Relaxed structures from a DFT study of Cl substituting for Si at the coincidence interface of Si-terminated CoSi2(111) with N-terminated wurtzite AlN(000-1)

They can include metastable forms and reference structures, such as a clean host or a free molecule. Learned potentials proposed many of the starting structures, and made any amorphous part.

A slab (Al52ClCo36N52Si71, net moment 8 μB), relaxed in r2SCAN with the first 53 atoms held:
212
Lattice="11.2757 0 0 -5.6379 9.765 0 0 0 33.66" pbc="T T F"
N 0.176 6.709 13.651
N 9.715 0.719 13.846
N 4.488 2.232 13.799
N 7.559 2.936 13.782
N -0.649 3.712 13.794
N 2.351 4.533 13.793
N 5.415 5.24 13.789
N -2.798 5.924 13.778
N 3.19 7.514 13.79
N 6.253 8.213 13.85
N -2.012 8.928 13.806
N 0.988 9.7 13.783
N 1.488 1.466 13.862
Al 6.229 1.706 14.346
Al 3.259 0.918 14.441
Al 9.303 2.517 14.44
Al 4.09 4 14.354
Al 7.144 4.7 14.353
Al -1.04 5.482 14.376
Al 1.856 6.281 14.371
Al 4.889 6.96 14.434
Al -0.272 8.388 14.364
Al 1.117 3.248 14.46
Al -3.301 7.631 14.463
Al 2.716 9.279 14.459
Al 0.179 0.21 14.569
Si 2.111 7.807 16.637
Si -1.71 7.852 16.642
Si 2.057 1.276 16.737
Si 9.616 1.294 16.721
Si 0.177 4.501 16.654
Si 5.817 7.832 16.716
Si 5.848 1.311 16.752
Si 3.943 4.515 16.758
Si 7.682 4.557 16.756
Co 0.189 6.721 16.759
Co 0.189 0.208 17.189
Co 3.943 0.233 17.203
Co 7.775 0.165 17.151
Co -1.701 3.445 17.211
Co 1.996 3.418 17.222
Co 3.966 6.725 17.178
Co -3.564 6.808 17.154
Co 5.824 3.458 17.36
Si -1.681 5.663 17.95
Si 2.048 5.628 17.963
Si 0.211 8.884 17.974
Si 7.712 2.344 18.084
Si 0.158 2.354 18.128
Si 3.924 2.384 18.12
Si 5.842 5.656 18.052
Si -3.567 8.929 18.094
Si 3.972 8.88 18.094
N 3.216 0.968 6.537
N 9.28 2.467 6.501
N -1.122 5.465 6.548
N 4.951 6.968 6.501
N -0.26 8.471 6.539
N 0.176 0.207 6.617
N 6.244 1.714 6.627
N 1.04 3.209 6.616
N 4.081 3.968 6.55
N 7.111 4.719 6.625
N 1.91 6.225 6.622
N -3.29 7.731 6.614
N 2.782 9.23 6.613
Al 9.705 0.783 6.947
Al 4.462 2.233 6.927
Al -0.749 3.721 6.897
Al 5.327 5.244 6.912
Al 0.121 6.737 6.909
Al 3.281 7.458 6.939
Al 6.202 8.173 6.949
Al -1.95 9.019 6.909
Al 1.001 9.681 6.95
Al 1.532 1.44 6.964
Al 7.609 2.947 6.953
Al 2.391 4.451 6.957
Al -2.806 5.96 6.951
N 9.731 0.691 8.894
N 1.466 1.464 8.904
N 4.523 2.202 8.908
N 7.544 2.968 8.904
N -0.668 3.696 8.882
N 2.339 4.465 8.897
N 5.394 5.22 8.902
N -2.875 5.972 8.891
N 0.197 6.716 8.889
N 3.206 7.483 8.887
N 6.259 8.24 8.896
N -2.011 8.961 8.888
N 1.062 9.745 8.892
Al -1.113 5.453 9.343
Al -0.262 8.475 9.348
Al 0.181 0.21 9.448
Al 3.212 0.951 9.394
Al 6.247 1.719 9.431
Al 9.299 2.458 9.382
Al 1.045 3.213 9.432
Al 4.093 3.964 9.384
Al 7.111 4.718 9.427
Al 1.917 6.223 9.403
Al 4.954 6.976 9.384
Al -3.296 7.723 9.428
Al 2.784 9.229 9.428
N 3.204 0.952 11.349
N 9.299 2.456 11.333
N 4.084 3.975 11.339
N -1.12 5.448 11.282
N 1.931 6.23 11.313
N 4.948 6.987 11.337
N -0.27 8.48 11.29
N 2.777 9.241 11.349
N 0.181 0.21 11.377
N 6.243 1.71 11.357
N 1.065 3.21 11.358
N 7.126 4.71 11.352
N -3.302 7.707 11.354
Al 0.175 6.718 11.764
Al 9.723 0.715 11.907
Al 1.483 1.459 11.916
Al 4.498 2.216 11.862
Al 7.564 2.951 11.86
Al -0.674 3.714 11.854
Al 2.351 4.488 11.864
Al 5.39 5.232 11.856
Al -2.832 5.955 11.854
Al 3.211 7.489 11.862
Al 6.249 8.222 11.91
Al -1.998 8.958 11.861
Al 1.026 9.711 11.857
Si 7.719 0.203 19.547
Si -3.569 6.734 19.539
Si 0.19 6.715 19.488
Si 3.953 6.72 19.546
Si 0.187 0.212 19.582
Si 3.941 0.218 19.564
Si -1.694 3.455 19.568
Si 2.05 3.455 19.58
Si 5.826 3.464 19.633
Co -1.668 5.646 20.228
Co 2.047 5.647 20.237
Co 0.192 8.863 20.227
Co 7.717 2.362 20.343
Co 5.833 5.652 20.321
Co -3.569 8.895 20.341
Co 3.948 8.887 20.338
Co 0.181 2.375 20.376
Co 3.932 2.374 20.364
Si 2.064 1.292 21.135
Si 5.828 1.268 21.068
Si 9.585 1.287 21.133
Si 0.187 4.558 21.106
Si 3.935 4.567 21.071
Si 7.726 4.559 21.066
Si -1.682 7.801 21.071
Si 2.063 7.8 21.075
Si 5.83 7.806 21.099
Si 7.714 2.378 22.641
Si -1.681 5.642 22.567
Si 2.067 5.641 22.574
Si 5.832 5.639 22.618
Si -3.564 8.891 22.644
Si 0.194 8.882 22.558
Si 3.952 8.889 22.643
Si 0.192 2.385 22.687
Si 3.946 2.38 22.654
Co 2.088 1.284 23.444
Co 5.831 1.277 23.358
Co 9.57 1.282 23.442
Co 0.192 4.588 23.409
Co 3.94 4.56 23.37
Co 7.724 4.557 23.365
Co -1.676 7.802 23.356
Co 2.062 7.803 23.36
Co 5.833 7.807 23.397
Si 5.833 3.473 24.122
Si -3.561 6.717 24.14
Si 3.95 6.72 24.141
Si 0.192 0.209 24.173
Si 3.971 0.192 24.19
Si 7.69 0.192 24.191
Si -1.68 3.474 24.159
Si 2.065 3.478 24.162
Si 0.193 6.743 24.194
Si 5.832 1.355 25.605
Si -1.732 7.772 25.604
Si 2.122 7.772 25.608
Si 2.149 1.25 25.745
Si 9.515 1.249 25.743
Si 0.194 4.64 25.719
Si 3.954 4.558 25.675
Si 7.71 4.557 25.672
Si 5.833 7.798 25.698
Co -1.677 3.461 26.441
Co 2.065 3.461 26.444
Co 5.833 3.463 26.421
Co -3.554 6.723 26.441
Co 3.946 6.723 26.442
Co 4.099 0.125 26.523
Co 7.564 0.125 26.524
Co 0.194 0.219 26.455
Co 0.195 6.888 26.534
Si 0.194 2.386 27.049
Si 3.947 2.404 27.077
Si 7.718 2.405 27.078
Si -1.695 5.611 27.095
Si 2.085 5.612 27.095
Si 5.834 5.632 27.118
Si -3.584 8.887 27.093
Si 3.972 8.887 27.093
Cl 0.194 8.89 27.875

A slab (Al52ClCo36N52Si71, net moment 8 μB), relaxed in r2SCAN with the first 53 atoms held:
212
Lattice="11.2757 0 0 -5.6379 9.765 0 0 0 33.66" pbc="T T F"
N 0.176 6.709 13.651
N 9.715 0.719 13.846
N 4.488 2.232 13.799
N 7.559 2.936 13.782
N -0.649 3.712 13.794
N 2.351 4.533 13.793
N 5.415 5.24 13.789
N -2.798 5.924 13.778
N 3.19 7.514 13.79
N 6.253 8.213 13.85
N -2.012 8.928 13.806
N 0.988 9.7 13.783
N 1.488 1.466 13.862
Al 6.229 1.706 14.346
Al 3.259 0.918 14.441
Al 9.303 2.517 14.44
Al 4.09 4 14.354
Al 7.144 4.7 14.353
Al -1.04 5.482 14.376
Al 1.856 6.281 14.371
Al 4.889 6.96 14.434
Al -0.272 8.388 14.364
Al 1.117 3.248 14.46
Al -3.301 7.631 14.463
Al 2.716 9.279 14.459
Al 0.179 0.21 14.569
Si 2.111 7.807 16.637
Si -1.71 7.852 16.642
Si 2.057 1.276 16.737
Si 9.616 1.294 16.721
Si 0.177 4.501 16.654
Si 5.817 7.832 16.716
Si 5.848 1.311 16.752
Si 3.943 4.515 16.758
Si 7.682 4.557 16.756
Co 0.189 6.721 16.759
Co 0.189 0.208 17.189
Co 3.943 0.233 17.203
Co 7.775 0.165 17.151
Co -1.701 3.445 17.211
Co 1.996 3.418 17.222
Co 3.966 6.725 17.178
Co -3.564 6.808 17.154
Co 5.824 3.458 17.36
Si -1.681 5.663 17.95
Si 2.048 5.628 17.963
Si 0.211 8.884 17.974
Si 7.712 2.344 18.084
Si 0.158 2.354 18.128
Si 3.924 2.384 18.12
Si 5.842 5.656 18.052
Si -3.567 8.929 18.094
Si 3.972 8.88 18.094
N 3.216 0.968 6.536
N 9.28 2.467 6.5
N -1.122 5.465 6.547
N 4.951 6.968 6.5
N -0.26 8.471 6.539
N 0.176 0.207 6.617
N 6.244 1.714 6.627
N 1.04 3.209 6.616
N 4.081 3.968 6.551
N 7.111 4.72 6.625
N 1.91 6.225 6.621
N -3.29 7.731 6.614
N 2.783 9.23 6.613
Al 9.705 0.783 6.947
Al 4.462 2.233 6.927
Al -0.749 3.721 6.897
Al 5.327 5.244 6.912
Al 0.121 6.737 6.909
Al 3.281 7.458 6.939
Al 6.202 8.173 6.949
Al -1.95 9.02 6.909
Al 1.002 9.681 6.95
Al 1.532 1.44 6.964
Al 7.609 2.947 6.953
Al 2.391 4.451 6.957
Al -2.806 5.96 6.95
N 9.731 0.691 8.893
N 1.466 1.464 8.904
N 4.523 2.202 8.908
N 7.544 2.968 8.904
N -0.668 3.696 8.882
N 2.339 4.465 8.897
N 5.394 5.22 8.902
N -2.875 5.972 8.891
N 0.197 6.716 8.888
N 3.206 7.483 8.887
N 6.259 8.24 8.895
N -2.011 8.961 8.887
N 1.062 9.745 8.892
Al -1.113 5.453 9.343
Al -0.262 8.475 9.348
Al 0.181 0.21 9.448
Al 3.212 0.951 9.394
Al 6.247 1.719 9.431
Al 9.299 2.458 9.382
Al 1.044 3.213 9.432
Al 4.093 3.964 9.384
Al 7.111 4.718 9.427
Al 1.918 6.223 9.403
Al 4.954 6.976 9.384
Al -3.296 7.723 9.428
Al 2.784 9.229 9.428
N 3.204 0.952 11.349
N 9.299 2.456 11.333
N 4.084 3.975 11.339
N -1.12 5.448 11.282
N 1.931 6.23 11.313
N 4.948 6.987 11.337
N -0.27 8.48 11.29
N 2.777 9.241 11.349
N 0.181 0.21 11.376
N 6.243 1.71 11.357
N 1.065 3.21 11.358
N 7.126 4.71 11.352
N -3.302 7.707 11.353
Al 0.175 6.718 11.764
Al 9.723 0.714 11.908
Al 1.482 1.459 11.916
Al 4.498 2.216 11.862
Al 7.564 2.951 11.86
Al -0.674 3.714 11.855
Al 2.351 4.488 11.864
Al 5.39 5.232 11.855
Al -2.832 5.955 11.854
Al 3.211 7.489 11.862
Al 6.249 8.222 11.91
Al -1.998 8.958 11.861
Al 1.026 9.71 11.857
Si -3.568 6.733 19.535
Si 0.188 6.721 19.483
Si 3.955 6.731 19.548
Si 0.182 0.21 19.579
Si 3.946 0.215 19.562
Si 7.723 0.205 19.551
Si -1.698 3.45 19.566
Si 2.046 3.451 19.578
Si 5.838 3.457 19.634
Co -1.667 5.647 20.225
Co 2.046 5.651 20.226
Co 0.197 8.866 20.236
Co 5.836 5.652 20.315
Co -3.568 8.893 20.335
Co 0.17 2.368 20.381
Co 3.935 2.372 20.356
Co 7.728 2.355 20.362
Co 3.949 8.898 20.358
Si 2.064 1.29 21.111
Si 5.828 1.27 21.081
Si 0.189 4.559 21.081
Si 3.934 4.568 21.052
Si 7.727 4.559 21.065
Si -1.682 7.801 21.072
Si 2.067 7.797 21.083
Si 5.832 7.805 21.098
Si 9.586 1.286 21.202
Si 3.949 2.383 22.646
Si 2.073 5.635 22.561
Si 5.827 5.634 22.618
Si -1.679 5.651 22.562
Si -3.552 8.882 22.632
Si 0.185 8.875 22.57
Si 0.187 2.379 22.674
Si 7.714 2.374 22.656
Si 3.95 8.889 22.66
Co 3.942 4.559 23.336
Co 2.085 1.297 23.407
Co 5.816 1.284 23.376
Co 0.206 4.574 23.371
Co 7.71 4.567 23.362
Co -1.677 7.798 23.363
Co 2.061 7.78 23.373
Co 5.837 7.787 23.395
Co 9.586 1.289 23.521
Si 0.289 0.148 24.124
Si 7.607 0.138 24.113
Si 5.825 3.47 24.136
Si -1.68 3.587 24.106
Si 3.955 0.193 24.16
Si 2.077 3.479 24.155
Si -3.549 6.721 24.155
Si 0.188 6.723 24.167
Si 3.945 6.711 24.154
Si 3.949 4.552 25.623
Si 2.052 1.305 25.713
Si 5.848 1.299 25.689
Cl 9.584 1.298 25.739
Si 0.193 4.537 25.686
Si 7.714 4.533 25.679
Si -1.684 7.803 25.663
Si 2.085 7.813 25.688
Si 5.81 7.815 25.706
Co 3.952 0.21 26.44
Co 5.797 3.486 26.433
Co -3.567 6.719 26.436
Co 0.193 6.721 26.45
Co 0.134 0.242 26.474
Co 7.763 0.24 26.469
Co -1.686 3.406 26.463
Co 2.111 3.49 26.454
Co 3.949 6.675 26.454
Si 3.958 2.373 27.083
Si -1.687 5.591 27.07
Si 2.062 5.64 27.104
Si 5.841 5.634 27.085
Si -3.602 8.909 27.068
Si 0.232 8.911 27.075
Si 0.346 2.479 27.288
Si 7.554 2.473 27.282
Si 3.944 8.706 27.29
